Relaxed structures from a DFT study of ZnEt2 adsorbed on bare wurtzite ZnO(10-10)

They can include metastable forms and reference structures, such as a clean host or a free molecule. Learned potentials proposed many of the starting structures, and made any amorphous part.

A slab (C4H10O88Zn89), relaxed in r2SCAN+rVV10 with the first 88 atoms held:
191
Lattice="14.2002 0 0 -4.99 12.9838 0 0 0 33" pbc="T T F"
O 3.46 1.016 5
O 9.461 2.196 5
O 1.262 3.377 5
O 7.263 4.557 5
O -0.936 5.737 5
O 5.065 6.918 5
O 11.066 8.098 5
O 2.867 9.278 5
O 8.868 10.459 5
O 0.668 11.639 5
O 6.67 12.819 5
Zn 12.986 1.065 5.344
Zn 4.787 2.246 5.344
Zn 10.788 3.426 5.344
Zn 2.588 4.606 5.344
Zn 8.589 5.787 5.344
Zn 0.39 6.967 5.344
Zn 6.391 8.148 5.344
Zn -1.808 9.328 5.344
Zn 4.193 10.508 5.344
Zn -4.006 11.688 5.344
Zn 1.995 12.869 5.344
Zn 10.117 0.603 5.815
Zn 1.917 1.783 5.815
Zn 7.918 2.964 5.815
Zn -0.281 4.144 5.815
Zn 5.72 5.324 5.815
Zn -2.479 6.505 5.815
Zn 3.522 7.685 5.815
Zn 9.523 8.865 5.815
Zn 1.324 10.046 5.815
Zn 7.325 11.226 5.815
Zn -0.875 12.406 5.815
O 0.483 0.443 5.964
O 6.484 1.623 5.964
O 12.485 2.803 5.964
O 4.286 3.984 5.964
O 10.287 5.164 5.964
O 2.088 6.344 5.964
O 8.089 7.525 5.964
O -0.11 8.705 5.964
O 5.891 9.885 5.964
O -2.308 11.066 5.964
O 3.693 12.246 5.964
O 10.58 1.04 7.765
O 2.381 2.22 7.765
O 8.382 3.401 7.765
O 0.182 4.581 7.765
O 6.184 5.761 7.765
O -2.016 6.942 7.765
O 3.985 8.122 7.765
O 9.986 9.303 7.765
O 1.787 10.483 7.765
O 7.788 11.663 7.765
O -0.411 12.844 7.765
Zn 0.013 0.011 7.878
Zn 6.014 1.191 7.878
Zn 12.015 2.372 7.878
Zn 3.816 3.552 7.878
Zn 9.817 4.732 7.878
Zn 1.617 5.912 7.878
Zn 7.619 7.093 7.878
Zn -0.581 8.273 7.878
Zn 5.42 9.454 7.878
Zn -2.779 10.634 7.878
Zn 3.222 11.814 7.878
Zn 3.03 0.621 8.675
Zn 9.03 1.801 8.675
Zn 0.831 2.982 8.675
Zn 6.832 4.162 8.675
Zn -1.367 5.343 8.675
Zn 4.634 6.523 8.675
Zn 10.635 7.703 8.675
Zn 2.436 8.883 8.675
Zn 8.437 10.064 8.675
Zn 0.238 11.244 8.675
Zn 6.239 12.425 8.675
O 7.588 0.453 8.758
O -0.611 1.634 8.758
O 5.39 2.814 8.758
O 11.391 3.994 8.758
O 3.191 5.175 8.758
O 9.192 6.355 8.758
O 0.993 7.535 8.758
O 6.994 8.716 8.758
O -1.205 9.896 8.758
O 4.796 11.076 8.758
O -3.403 12.257 8.758
O 0.701 11.67 10.546
Zn 7.13 0.029 10.638
O 3.49 1.035 10.559
Zn 13.143 1.208 10.648
O 9.494 2.225 10.558
Zn 4.926 2.385 10.639
O 1.293 3.396 10.565
Zn 10.942 3.568 10.643
O 7.287 4.59 10.559
Zn 2.733 4.75 10.645
O -0.914 5.765 10.564
Zn 8.737 5.931 10.642
O 5.081 6.951 10.562
Zn 0.539 7.103 10.634
O -3.11 8.119 10.558
Zn 6.531 8.294 10.641
O 2.869 9.317 10.571
Zn -1.666 9.46 10.624
O 8.891 10.48 10.562
Zn 4.327 10.648 10.64
Zn -3.876 11.838 10.629
O 6.702 12.849 10.559
Zn 10.116 0.602 11.438
Zn 7.922 2.971 11.434
Zn -0.279 4.144 11.441
Zn 5.712 5.326 11.438
Zn 3.505 7.695 11.439
Zn 9.519 8.853 11.444
Zn 7.32 11.225 11.441
O 6.489 1.638 11.54
Zn 1.927 1.773 11.452
Zn -2.491 6.505 11.455
O 8.079 7.529 11.548
O -0.112 8.709 11.531
Zn 1.299 10.077 11.487
O -2.315 11.07 11.509
Zn -0.861 12.392 11.458
O 0.486 0.442 11.571
O 12.49 2.807 11.559
O 4.282 3.987 11.557
O 10.284 5.164 11.551
O 2.08 6.349 11.564
O 5.883 9.895 11.554
O 3.691 12.254 11.553
O 9.998 9.301 13.345
O -0.407 12.822 13.326
O 10.578 1.035 13.355
O 2.383 2.203 13.371
O 8.383 3.397 13.352
O 0.186 4.582 13.358
O 6.181 5.759 13.353
O -2.015 6.951 13.36
O 3.972 8.124 13.358
Zn -0.557 8.275 13.434
O 1.744 10.5 13.384
Zn -2.78 10.664 13.398
O 7.799 11.663 13.356
Zn 0.045 0.002 13.527
Zn 6.002 1.19 13.464
Zn 12.023 2.367 13.506
Zn 3.812 3.554 13.504
Zn 9.821 4.741 13.5
Zn 1.614 5.931 13.518
Zn 7.629 7.093 13.496
Zn 5.419 9.455 13.501
Zn 3.216 11.809 13.488
Zn 2.922 0.477 14.019
Zn 8.872 1.652 13.961
Zn 0.683 2.84 13.969
Zn 6.68 4.016 13.962
Zn -1.52 5.206 13.96
Zn 4.481 6.383 13.963
Zn 2.278 8.769 13.971
Zn 8.294 9.915 13.953
Zn 6.093 12.277 13.964
Zn 10.51 7.59 14.08
O -1.213 9.899 14.23
O 7.543 0.423 14.313
O 13.568 1.598 14.325
O 5.36 2.78 14.316
O 11.366 3.966 14.315
O 3.158 5.151 14.322
O 9.169 6.332 14.311
O 0.953 7.531 14.341
O 6.967 8.689 14.312
O 4.762 11.052 14.317
Zn 0.246 11.287 14.372
O -3.397 12.206 14.352
H 4.448 0.88 15.883
H -2.674 7.542 16.114
H 10.244 8.8 16.061
Zn -1.204 10.216 16.164
H 1.234 12.223 16.161
C 0.216 11.88 16.404
C 4.324 0.128 16.675
C 10.946 8.262 16.715
H -1.732 12.871 16.757
H 0.39 11.327 17.337
H 10.329 7.659 17.387
C -2.32 9.244 17.427
H 4.606 0.642 17.599
H -2.909 9.943 18.027
H -1.681 8.701 18.129

A slab (C4H10O88Zn89), relaxed in r2SCAN+rVV10 with the first 88 atoms held:
191
Lattice="14.2002 0 0 -4.99 12.9838 0 0 0 33" pbc="T T F"
O 3.46 1.016 5
O 9.461 2.196 5
O 1.262 3.377 5
O 7.263 4.557 5
O -0.936 5.737 5
O 5.065 6.918 5
O 11.066 8.098 5
O 2.867 9.278 5
O 8.868 10.459 5
O 0.668 11.639 5
O 6.67 12.819 5
Zn 12.986 1.065 5.344
Zn 4.787 2.246 5.344
Zn 10.788 3.426 5.344
Zn 2.588 4.606 5.344
Zn 8.589 5.787 5.344
Zn 0.39 6.967 5.344
Zn 6.391 8.148 5.344
Zn -1.808 9.328 5.344
Zn 4.193 10.508 5.344
Zn -4.006 11.688 5.344
Zn 1.995 12.869 5.344
Zn 10.117 0.603 5.815
Zn 1.917 1.783 5.815
Zn 7.918 2.964 5.815
Zn -0.281 4.144 5.815
Zn 5.72 5.324 5.815
Zn -2.479 6.505 5.815
Zn 3.522 7.685 5.815
Zn 9.523 8.865 5.815
Zn 1.324 10.046 5.815
Zn 7.325 11.226 5.815
Zn -0.875 12.406 5.815
O 0.483 0.443 5.964
O 6.484 1.623 5.964
O 12.485 2.803 5.964
O 4.286 3.984 5.964
O 10.287 5.164 5.964
O 2.088 6.344 5.964
O 8.089 7.525 5.964
O -0.11 8.705 5.964
O 5.891 9.885 5.964
O -2.308 11.066 5.964
O 3.693 12.246 5.964
O 10.58 1.04 7.765
O 2.381 2.22 7.765
O 8.382 3.401 7.765
O 0.182 4.581 7.765
O 6.184 5.761 7.765
O -2.016 6.942 7.765
O 3.985 8.122 7.765
O 9.986 9.303 7.765
O 1.787 10.483 7.765
O 7.788 11.663 7.765
O -0.411 12.844 7.765
Zn 0.013 0.011 7.878
Zn 6.014 1.191 7.878
Zn 12.015 2.372 7.878
Zn 3.816 3.552 7.878
Zn 9.817 4.732 7.878
Zn 1.617 5.912 7.878
Zn 7.619 7.093 7.878
Zn -0.581 8.273 7.878
Zn 5.42 9.454 7.878
Zn -2.779 10.634 7.878
Zn 3.222 11.814 7.878
Zn 3.03 0.621 8.675
Zn 9.03 1.801 8.675
Zn 0.831 2.982 8.675
Zn 6.832 4.162 8.675
Zn -1.367 5.343 8.675
Zn 4.634 6.523 8.675
Zn 10.635 7.703 8.675
Zn 2.436 8.883 8.675
Zn 8.437 10.064 8.675
Zn 0.238 11.244 8.675
Zn 6.239 12.425 8.675
O 7.588 0.453 8.758
O -0.611 1.634 8.758
O 5.39 2.814 8.758
O 11.391 3.994 8.758
O 3.191 5.175 8.758
O 9.192 6.355 8.758
O 0.993 7.535 8.758
O 6.994 8.716 8.758
O -1.205 9.896 8.758
O 4.796 11.076 8.758
O -3.403 12.257 8.758
O 9.485 2.243 10.548
Zn 7.106 0.032 10.62
O 3.491 1.038 10.563
Zn 13.13 1.209 10.64
Zn 4.927 2.397 10.636
O 1.297 3.407 10.559
Zn 10.93 3.578 10.639
O 7.299 4.561 10.579
Zn 2.742 4.757 10.646
O -0.913 5.767 10.559
Zn 8.728 5.925 10.645
O 5.085 6.948 10.57
Zn 0.539 7.105 10.641
O -3.116 8.123 10.561
Zn 6.53 8.297 10.649
O 2.89 9.294 10.559
Zn -1.671 9.47 10.64
O 8.884 10.489 10.565
Zn 4.347 10.618 10.615
O 0.688 11.656 10.562
Zn -3.866 11.833 10.642
O 6.696 12.851 10.555
Zn 10.108 0.629 11.437
Zn 1.919 1.784 11.44
Zn -0.274 4.151 11.437
Zn 5.725 5.321 11.44
Zn -2.484 6.504 11.445
Zn 9.514 8.867 11.442
Zn 1.303 10.018 11.435
Zn 7.31 11.235 11.446
O 6.48 1.633 11.532
O 12.491 2.821 11.538
Zn 7.943 2.944 11.506
Zn 3.516 7.693 11.476
O -0.131 8.695 11.549
O 3.704 12.252 11.453
Zn -0.881 12.394 11.45
O 0.482 0.453 11.553
O 4.286 3.99 11.561
O 10.279 5.17 11.568
O 2.087 6.351 11.56
O 8.08 7.531 11.558
O 5.88 9.894 11.581
O -2.32 11.067 11.554
O 10.571 1.049 13.305
O 1.794 10.462 13.32
Zn 3.237 11.784 13.299
Zn 6.003 1.221 13.445
O 2.385 2.218 13.358
O 8.399 3.326 13.429
O 0.18 4.581 13.356
O 6.184 5.752 13.362
O -2.016 6.937 13.361
O 3.98 8.149 13.387
O 9.991 9.294 13.359
O 7.784 11.659 13.362
O -0.407 12.838 13.361
Zn 0.017 0.014 13.496
Zn 12.008 2.377 13.463
Zn 3.825 3.559 13.512
Zn 9.799 4.716 13.509
Zn 1.619 5.927 13.508
Zn 7.602 7.112 13.507
Zn -0.572 8.281 13.503
Zn 5.402 9.51 13.539
Zn -2.762 10.632 13.507
Zn 2.881 0.473 13.969
Zn 0.68 2.838 13.96
Zn 6.706 4.017 13.978
Zn -1.525 5.192 13.972
Zn 4.487 6.399 13.968
Zn 10.477 7.545 13.963
Zn 8.294 9.921 13.97
Zn 0.137 11.12 14.028
Zn 6.118 12.34 14.003
Zn 2.293 8.77 14.104
O 7.574 0.405 14.163
O 13.549 1.611 14.307
Zn 9.031 1.702 14.328
O 5.371 2.785 14.33
O 11.354 3.956 14.331
O 3.169 5.158 14.318
O 9.144 6.322 14.315
O 0.959 7.51 14.334
O 6.947 8.712 14.329
O -1.209 9.885 14.316
O 4.733 11.141 14.343
O -3.435 12.226 14.319
H 3.266 9.826 15.695
H 11.685 0.711 15.782
H 1.173 11.447 16.044
Zn 3.216 12.831 15.999
H 9.892 2.354 16.158
C 9.668 1.302 16.428
C 11.013 0.587 16.645
C 2.651 9.959 16.603
H 1.878 9.182 16.663
C 2.082 11.378 16.678
H 5.905 12.501 16.842
H 9.166 1.456 17.393
H 3.357 9.768 17.415
H 11.578 1.01 17.481
H 1.709 11.565 17.688

A slab (C4H10O88Zn89), relaxed in r2SCAN+rVV10 with the first 88 atoms held:
191
Lattice="14.2002 0 0 -4.99 12.9838 0 0 0 33" pbc="T T F"
O 3.46 1.016 5
O 9.461 2.196 5
O 1.262 3.377 5
O 7.263 4.557 5
O -0.936 5.737 5
O 5.065 6.918 5
O 11.066 8.098 5
O 2.867 9.278 5
O 8.868 10.459 5
O 0.668 11.639 5
O 6.67 12.819 5
Zn 12.986 1.065 5.344
Zn 4.787 2.246 5.344
Zn 10.788 3.426 5.344
Zn 2.588 4.606 5.344
Zn 8.589 5.787 5.344
Zn 0.39 6.967 5.344
Zn 6.391 8.148 5.344
Zn -1.808 9.328 5.344
Zn 4.193 10.508 5.344
Zn -4.006 11.688 5.344
Zn 1.995 12.869 5.344
Zn 10.117 0.603 5.815
Zn 1.917 1.783 5.815
Zn 7.918 2.964 5.815
Zn -0.281 4.144 5.815
Zn 5.72 5.324 5.815
Zn -2.479 6.505 5.815
Zn 3.522 7.685 5.815
Zn 9.523 8.865 5.815
Zn 1.324 10.046 5.815
Zn 7.325 11.226 5.815
Zn -0.875 12.406 5.815
O 0.483 0.443 5.964
O 6.484 1.623 5.964
O 12.485 2.803 5.964
O 4.286 3.984 5.964
O 10.287 5.164 5.964
O 2.088 6.344 5.964
O 8.089 7.525 5.964
O -0.11 8.705 5.964
O 5.891 9.885 5.964
O -2.308 11.066 5.964
O 3.693 12.246 5.964
O 10.58 1.04 7.765
O 2.381 2.22 7.765
O 8.382 3.401 7.765
O 0.182 4.581 7.765
O 6.184 5.761 7.765
O -2.016 6.942 7.765
O 3.985 8.122 7.765
O 9.986 9.303 7.765
O 1.787 10.483 7.765
O 7.788 11.663 7.765
O -0.411 12.844 7.765
Zn 0.013 0.011 7.878
Zn 6.014 1.191 7.878
Zn 12.015 2.372 7.878
Zn 3.816 3.552 7.878
Zn 9.817 4.732 7.878
Zn 1.617 5.912 7.878
Zn 7.619 7.093 7.878
Zn -0.581 8.273 7.878
Zn 5.42 9.454 7.878
Zn -2.779 10.634 7.878
Zn 3.222 11.814 7.878
Zn 3.03 0.621 8.675
Zn 9.03 1.801 8.675
Zn 0.831 2.982 8.675
Zn 6.832 4.162 8.675
Zn -1.367 5.343 8.675
Zn 4.634 6.523 8.675
Zn 10.635 7.703 8.675
Zn 2.436 8.883 8.675
Zn 8.437 10.064 8.675
Zn 0.238 11.244 8.675
Zn 6.239 12.425 8.675
O 7.588 0.453 8.758
O -0.611 1.634 8.758
O 5.39 2.814 8.758
O 11.391 3.994 8.758
O 3.191 5.175 8.758
O 9.192 6.355 8.758
O 0.993 7.535 8.758
O 6.994 8.716 8.758
O -1.205 9.896 8.758
O 4.796 11.076 8.758
O -3.403 12.257 8.758
O 0.705 11.666 10.548
Zn 7.132 0.026 10.638
O 3.489 1.04 10.557
Zn 13.144 1.204 10.65
O 9.497 2.22 10.558
Zn 4.928 2.387 10.639
O 1.292 3.397 10.563
Zn 10.944 3.563 10.643
O 7.287 4.589 10.559
Zn 2.732 4.75 10.644
O -0.912 5.765 10.561
Zn 8.737 5.93 10.641
O 5.08 6.954 10.562
Zn 0.539 7.107 10.637
O -3.112 8.12 10.558
Zn 6.53 8.296 10.641
O 2.866 9.32 10.575
Zn -1.66 9.454 10.624
O 8.89 10.478 10.564
Zn 4.328 10.648 10.642
Zn -3.882 11.839 10.624
O 6.704 12.844 10.563
Zn 10.117 0.597 11.441
Zn 1.923 1.774 11.448
Zn 7.926 2.97 11.433
Zn -0.28 4.144 11.44
Zn 5.712 5.329 11.435
Zn -2.491 6.502 11.447
Zn 3.503 7.697 11.44
Zn 9.515 8.85 11.447
Zn -0.861 12.394 11.445
O 6.493 1.638 11.536
O 10.284 5.16 11.548
O 8.076 7.527 11.547
O -0.11 8.71 11.539
Zn 1.3 10.078 11.5
O -2.314 11.072 11.491
Zn 7.325 11.223 11.453
O 0.487 0.439 11.578
O 12.492 2.803 11.56
O 4.283 3.989 11.553
O 2.082 6.348 11.562
O 5.884 9.896 11.557
O 3.689 12.251 11.56
O -2.016 6.945 13.347
O -0.403 12.834 13.309
O 10.581 1.031 13.358
O 2.381 2.216 13.364
O 8.386 3.391 13.352
O 0.185 4.579 13.357
O 6.178 5.761 13.35
O 3.968 8.13 13.359
O 9.993 9.292 13.353
O 1.734 10.505 13.411
Zn -2.787 10.652 13.365
O 7.812 11.655 13.37
Zn 6.012 1.193 13.458
Zn 12.028 2.361 13.508
Zn 3.816 3.562 13.5
Zn 9.825 4.734 13.498
Zn 1.615 5.927 13.514
Zn 7.626 7.093 13.494
Zn -0.563 8.276 13.452
Zn 5.419 9.456 13.503
Zn 3.214 11.809 13.499
Zn -4.929 12.976 13.539
Zn 2.931 0.498 14.001
Zn 8.875 1.647 13.966
Zn 0.679 2.84 13.97
Zn 6.686 4.021 13.958
Zn -1.52 5.206 13.959
Zn 4.481 6.39 13.964
Zn 2.272 8.767 13.978
Zn 8.298 9.908 13.987
Zn 6.104 12.275 13.968
Zn 10.507 7.579 14.074
O -1.227 9.899 14.224
O 7.542 0.424 14.324
O 13.573 1.588 14.328
O 5.364 2.784 14.306
O 11.37 3.961 14.314
O 3.161 5.154 14.323
O 9.164 6.325 14.307
O 0.952 7.522 14.335
O 6.962 8.684 14.319
O 4.766 11.055 14.317
Zn 0.192 11.271 14.342
O -3.362 12.203 14.349
H 4.423 0.995 15.806
H -2.574 7.917 15.773
Zn -1.549 10.58 16.101
H 1.066 12.166 16.094
H 10.247 10.148 16.347
C 0.029 11.956 16.414
C 4.33 0.324 16.671
C -3.064 8.202 16.727
H 10.155 7.718 16.775
H 3.268 0.221 16.915
C -3.107 9.722 16.902
H 0.208 11.434 17.364
H 4.797 0.873 17.494
H -2.432 7.72 17.477
H -3.28 9.971 17.95

A slab (C4H10O88Zn89), relaxed in r2SCAN+rVV10 with the first 88 atoms held:
191
Lattice="14.2002 0 0 -4.99 12.9838 0 0 0 33" pbc="T T F"
O 3.46 1.016 5
O 9.461 2.196 5
O 1.262 3.377 5
O 7.263 4.557 5
O -0.936 5.737 5
O 5.065 6.918 5
O 11.066 8.098 5
O 2.867 9.278 5
O 8.868 10.459 5
O 0.668 11.639 5
O 6.67 12.819 5
Zn 12.986 1.065 5.344
Zn 4.787 2.246 5.344
Zn 10.788 3.426 5.344
Zn 2.588 4.606 5.344
Zn 8.589 5.787 5.344
Zn 0.39 6.967 5.344
Zn 6.391 8.148 5.344
Zn -1.808 9.328 5.344
Zn 4.193 10.508 5.344
Zn -4.006 11.688 5.344
Zn 1.995 12.869 5.344
Zn 10.117 0.603 5.815
Zn 1.917 1.783 5.815
Zn 7.918 2.964 5.815
Zn -0.281 4.144 5.815
Zn 5.72 5.324 5.815
Zn -2.479 6.505 5.815
Zn 3.522 7.685 5.815
Zn 9.523 8.865 5.815
Zn 1.324 10.046 5.815
Zn 7.325 11.226 5.815
Zn -0.875 12.406 5.815
O 0.483 0.443 5.964
O 6.484 1.623 5.964
O 12.485 2.803 5.964
O 4.286 3.984 5.964
O 10.287 5.164 5.964
O 2.088 6.344 5.964
O 8.089 7.525 5.964
O -0.11 8.705 5.964
O 5.891 9.885 5.964
O -2.308 11.066 5.964
O 3.693 12.246 5.964
O 10.58 1.04 7.765
O 2.381 2.22 7.765
O 8.382 3.401 7.765
O 0.182 4.581 7.765
O 6.184 5.761 7.765
O -2.016 6.942 7.765
O 3.985 8.122 7.765
O 9.986 9.303 7.765
O 1.787 10.483 7.765
O 7.788 11.663 7.765
O -0.411 12.844 7.765
Zn 0.013 0.011 7.878
Zn 6.014 1.191 7.878
Zn 12.015 2.372 7.878
Zn 3.816 3.552 7.878
Zn 9.817 4.732 7.878
Zn 1.617 5.912 7.878
Zn 7.619 7.093 7.878
Zn -0.581 8.273 7.878
Zn 5.42 9.454 7.878
Zn -2.779 10.634 7.878
Zn 3.222 11.814 7.878
Zn 3.03 0.621 8.675
Zn 9.03 1.801 8.675
Zn 0.831 2.982 8.675
Zn 6.832 4.162 8.675
Zn -1.367 5.343 8.675
Zn 4.634 6.523 8.675
Zn 10.635 7.703 8.675
Zn 2.436 8.883 8.675
Zn 8.437 10.064 8.675
Zn 0.238 11.244 8.675
Zn 6.239 12.425 8.675
O 7.588 0.453 8.758
O -0.611 1.634 8.758
O 5.39 2.814 8.758
O 11.391 3.994 8.758
O 3.191 5.175 8.758
O 9.192 6.355 8.758
O 0.993 7.535 8.758
O 6.994 8.716 8.758
O -1.205 9.896 8.758
O 4.796 11.076 8.758
O -3.403 12.257 8.758
O 0.7 11.677 10.549
Zn 7.131 0.033 10.64
O 3.491 1.036 10.565
Zn 13.137 1.213 10.648
O 9.49 2.225 10.559
Zn 4.929 2.385 10.641
O 1.286 3.4 10.569
Zn 10.939 3.567 10.643
O 7.286 4.586 10.56
Zn 2.733 4.746 10.646
O -0.915 5.757 10.563
Zn 8.733 5.93 10.641
O 5.084 6.947 10.562
Zn 0.544 7.085 10.624
O -3.113 8.118 10.56
Zn 6.532 8.293 10.642
O 2.878 9.315 10.567
Zn -1.671 9.464 10.623
O 8.889 10.48 10.563
Zn 4.33 10.65 10.641
Zn -3.884 11.843 10.625
O 6.701 12.85 10.56
Zn 10.117 0.605 11.441
Zn 7.922 2.971 11.443
Zn 5.714 5.325 11.442
Zn 11.703 6.492 11.445
Zn 3.507 7.691 11.436
Zn 9.515 8.852 11.445
Zn 7.319 11.226 11.443
Zn 1.923 1.775 11.451
Zn -0.284 4.146 11.46
O -0.098 8.706 11.487
Zn 1.306 10.077 11.473
O -2.319 11.081 11.493
Zn -0.86 12.394 11.469
O 0.481 0.447 11.569
O 6.488 1.637 11.552
O 12.484 2.808 11.564
O 4.283 3.986 11.56
O 10.275 5.158 11.555
O 2.083 6.344 11.567
O 8.078 7.526 11.553
O 5.884 9.894 11.554
O 3.692 12.256 11.553
O -2.014 6.939 13.341
O 10.573 1.039 13.36
O 2.378 2.205 13.373
O 8.383 3.399 13.361
O 0.176 4.59 13.378
O 6.19 5.756 13.357
O 3.979 8.119 13.353
Zn -0.549 8.249 13.368
O 9.989 9.303 13.35
O 1.758 10.498 13.372
Zn -2.8 10.675 13.383
O 7.793 11.661 13.359
O -0.408 12.818 13.354
Zn 0.03 0.009 13.521
Zn 6.001 1.188 13.48
Zn 12.015 2.377 13.512
Zn 3.809 3.554 13.508
Zn 9.823 4.744 13.509
Zn 1.615 5.929 13.523
Zn 7.638 7.092 13.505
Zn 5.421 9.456 13.5
Zn 3.219 11.812 13.489
Zn 2.908 0.476 14.012
Zn 8.867 1.651 13.971
Zn 0.678 2.844 13.975
Zn 6.676 4.01 13.969
Zn -1.521 5.22 14.025
Zn 4.49 6.381 13.965
Zn 2.288 8.767 13.958
Zn 8.288 9.915 13.968
Zn 6.09 12.281 13.968
Zn 10.528 7.596 14.059
O -1.205 9.892 14.103
O 7.541 0.418 14.327
O 13.561 1.603 14.326
O 5.353 2.778 14.325
O 11.361 3.969 14.334
O 3.161 5.154 14.326
O 9.188 6.347 14.322
O 0.951 7.541 14.327
O 6.962 8.685 14.317
O 4.762 11.051 14.318
Zn 0.221 11.239 14.329
O -3.413 12.21 14.341
H -0.946 6.915 15.92
H 4.419 0.619 15.986
H -3.09 8.454 16.024
Zn -1.115 9.913 16.091
H 1.169 11.919 16.2
C 0.149 11.596 16.468
C -1.571 7.094 16.805
C -2.254 8.467 16.759
H -1.771 12.625 16.846
C -0.702 12.844 16.77
H -2.292 6.274 16.899
H 0.358 11.051 17.399
H 4.59 0.351 17.699
H -0.891 7.028 17.657
H -2.751 8.668 17.711

A slab (C4H10O88Zn89), relaxed in r2SCAN+rVV10 with the first 88 atoms held:
191
Lattice="14.2002 0 0 -4.99 12.9838 0 0 0 33" pbc="T T F"
O 3.46 1.016 5
O 9.461 2.196 5
O 1.262 3.377 5
O 7.263 4.557 5
O -0.936 5.737 5
O 5.065 6.918 5
O 11.066 8.098 5
O 2.867 9.278 5
O 8.868 10.459 5
O 0.668 11.639 5
O 6.67 12.819 5
Zn 12.986 1.065 5.344
Zn 4.787 2.246 5.344
Zn 10.788 3.426 5.344
Zn 2.588 4.606 5.344
Zn 8.589 5.787 5.344
Zn 0.39 6.967 5.344
Zn 6.391 8.148 5.344
Zn -1.808 9.328 5.344
Zn 4.193 10.508 5.344
Zn -4.006 11.688 5.344
Zn 1.995 12.869 5.344
Zn 10.117 0.603 5.815
Zn 1.917 1.783 5.815
Zn 7.918 2.964 5.815
Zn -0.281 4.144 5.815
Zn 5.72 5.324 5.815
Zn -2.479 6.505 5.815
Zn 3.522 7.685 5.815
Zn 9.523 8.865 5.815
Zn 1.324 10.046 5.815
Zn 7.325 11.226 5.815
Zn -0.875 12.406 5.815
O 0.483 0.443 5.964
O 6.484 1.623 5.964
O 12.485 2.803 5.964
O 4.286 3.984 5.964
O 10.287 5.164 5.964
O 2.088 6.344 5.964
O 8.089 7.525 5.964
O -0.11 8.705 5.964
O 5.891 9.885 5.964
O -2.308 11.066 5.964
O 3.693 12.246 5.964
O 10.58 1.04 7.765
O 2.381 2.22 7.765
O 8.382 3.401 7.765
O 0.182 4.581 7.765
O 6.184 5.761 7.765
O -2.016 6.942 7.765
O 3.985 8.122 7.765
O 9.986 9.303 7.765
O 1.787 10.483 7.765
O 7.788 11.663 7.765
O -0.411 12.844 7.765
Zn 0.013 0.011 7.878
Zn 6.014 1.191 7.878
Zn 12.015 2.372 7.878
Zn 3.816 3.552 7.878
Zn 9.817 4.732 7.878
Zn 1.617 5.912 7.878
Zn 7.619 7.093 7.878
Zn -0.581 8.273 7.878
Zn 5.42 9.454 7.878
Zn -2.779 10.634 7.878
Zn 3.222 11.814 7.878
Zn 3.03 0.621 8.675
Zn 9.03 1.801 8.675
Zn 0.831 2.982 8.675
Zn 6.832 4.162 8.675
Zn -1.367 5.343 8.675
Zn 4.634 6.523 8.675
Zn 10.635 7.703 8.675
Zn 2.436 8.883 8.675
Zn 8.437 10.064 8.675
Zn 0.238 11.244 8.675
Zn 6.239 12.425 8.675
O 7.588 0.453 8.758
O -0.611 1.634 8.758
O 5.39 2.814 8.758
O 11.391 3.994 8.758
O 3.191 5.175 8.758
O 9.192 6.355 8.758
O 0.993 7.535 8.758
O 6.994 8.716 8.758
O -1.205 9.896 8.758
O 4.796 11.076 8.758
O -3.403 12.257 8.758
O -3.112 8.151 10.537
Zn 7.133 0.018 10.642
O 3.475 1.045 10.562
O 9.489 2.212 10.562
Zn 4.922 2.388 10.639
O 1.269 3.41 10.573
Zn 10.954 3.528 10.603
O 7.28 4.571 10.566
Zn 2.725 4.748 10.642
O -0.908 5.768 10.553
Zn 8.692 5.944 10.602
O 5.099 6.949 10.56
Zn 0.534 7.111 10.642
Zn 6.551 8.296 10.648
O 2.9 9.308 10.558
Zn -1.667 9.484 10.642
O 8.902 10.448 10.581
Zn 4.349 10.65 10.648
O 0.687 11.67 10.56
Zn -3.876 11.819 10.645
O 6.697 12.847 10.57
Zn 13.124 1.22 10.652
Zn 1.9 1.782 11.441
Zn 7.901 2.931 11.427
O 10.307 5.189 11.391
Zn 5.709 5.326 11.444
Zn -2.47 6.559 11.448
Zn 3.521 7.685 11.441
Zn 1.322 10.046 11.434
Zn 7.334 11.218 11.445
Zn -0.892 12.401 11.441
Zn 10.117 0.603 11.471
O 6.468 1.616 11.547
Zn -0.3 4.167 11.468
O -0.112 8.718 11.54
Zn 9.56 8.835 11.526
O 0.468 0.446 11.558
O 12.471 2.817 11.593
O 4.279 3.989 11.556
O 2.085 6.349 11.556
O 8.091 7.515 11.573
O 5.895 9.887 11.563
O -2.327 11.07 11.57
O 3.696 12.252 11.554
Zn 9.851 4.733 13.185
O 8.401 3.404 13.329
O -2.07 6.948 13.311
O 1.796 10.488 13.344
O 10.578 1.065 13.384
O 2.367 2.206 13.364
O 0.139 4.584 13.396
O 6.205 5.774 13.358
O 3.992 8.122 13.357
O 9.999 9.189 13.433
O 7.789 11.644 13.367
O -0.421 12.845 13.352
Zn 14.186 0.032 13.508
Zn 6.016 1.186 13.497
Zn 11.983 2.443 13.548
Zn 3.811 3.542 13.504
Zn 1.603 5.912 13.502
Zn 7.665 7.108 13.5
Zn -0.626 8.261 13.472
Zn 5.446 9.45 13.518
Zn -2.813 10.592 13.519
Zn 3.235 11.824 13.504
Zn 6.691 4.02 13.933
Zn 2.279 8.741 13.95
Zn 2.857 0.447 13.957
Zn 0.674 2.842 13.977
Zn 4.488 6.377 13.959
Zn 8.329 9.914 13.994
Zn 0.09 11.099 13.952
Zn 6.096 12.299 13.971
Zn 8.893 1.692 14.078
Zn -1.523 5.29 14.061
O 7.56 0.432 14.315
O 13.524 1.633 14.331
O 5.374 2.794 14.308
O 11.262 4.068 14.349
O 3.159 5.147 14.304
O 9.223 6.246 14.284
O 0.945 7.519 14.291
O 6.991 8.676 14.338
O -1.229 9.873 14.308
O 4.782 11.053 14.315
O -3.467 12.212 14.307
Zn 10.702 7.704 14.569
Zn 9.608 5.226 15.79
H -0.774 6.962 15.945
H 10.056 2.28 16.005
H 8.287 2.433 16.302
H -1.818 5.55 16.298
C -2.843 7.498 16.443
C -1.604 6.602 16.566
C 9.285 2.551 16.744
H -2.581 8.508 16.771
C 9.518 3.978 17.249
H 10.584 7.166 17.151
H 9.347 1.801 17.538
H -1.211 6.544 17.587
H 10.473 4.035 17.778
H 8.742 4.259 17.964
